Relaxed structures from a DFT study of gaseous SiI(OMe)2; name: iododimethoxosilicon

They can include metastable forms and fragments. An ion may have rearranged or come apart. Learned potentials proposed many of the starting structures.

The neutral form of SiI(OMe)2 (2 C, 6 H, 1 I, 2 O and 1 Si atoms, doublet), relaxed in ωB97X-D3(BJ):
12
pbc="F F F"
Si -0.514 -0.059 0.068
I -0.737 2.304 -0.604
C -0.145 -0.953 -2.475
O 0.23 -0.912 -1.104
H -0.132 0.051 -2.909
H -1.143 -1.384 -2.595
H 0.58 -1.581 -2.994
C 0.36 0.543 2.574
O 0.471 -0.189 1.359
H 0.412 1.618 2.382
H 1.195 0.249 3.211
H -0.578 0.313 3.086

The cation of SiI(OMe)2 (2 C, 6 H, 1 I, 2 O and 1 Si atoms, charge +1, singlet), relaxed in ωB97X-D3(BJ):
12
pbc="F F F"
Si -0.187 -0.928 -0.257
I 0.212 -3.186 -0.522
C 2.2 -0.087 0.909
O 0.859 0.055 0.371
H 2.852 0.55 0.318
H 2.168 0.25 1.943
H 2.521 -1.127 0.853
C -2.155 0.98 -0.719
O -1.56 -0.35 -0.725
H -3.063 0.917 -0.125
H -2.389 1.225 -1.752
H -1.458 1.701 -0.294

The anion of SiI(OMe)2 (2 C, 6 H, 1 I, 2 O and 1 Si atoms, charge -1, singlet), relaxed in ωB97X-D3(BJ):
12
pbc="F F F"
Si -0.194 0.853 1.155
I -1.983 1.748 -0.821
C -1.23 -1.638 0.628
O -0.978 -0.585 1.53
H -0.297 -2.06 0.239
H -1.828 -1.285 -0.22
H -1.786 -2.422 1.155
C 1.684 1.111 -0.76
O 0.925 0.231 0.026
H 2.601 0.604 -1.083
H 1.969 2.018 -0.205
H 1.118 1.425 -1.645
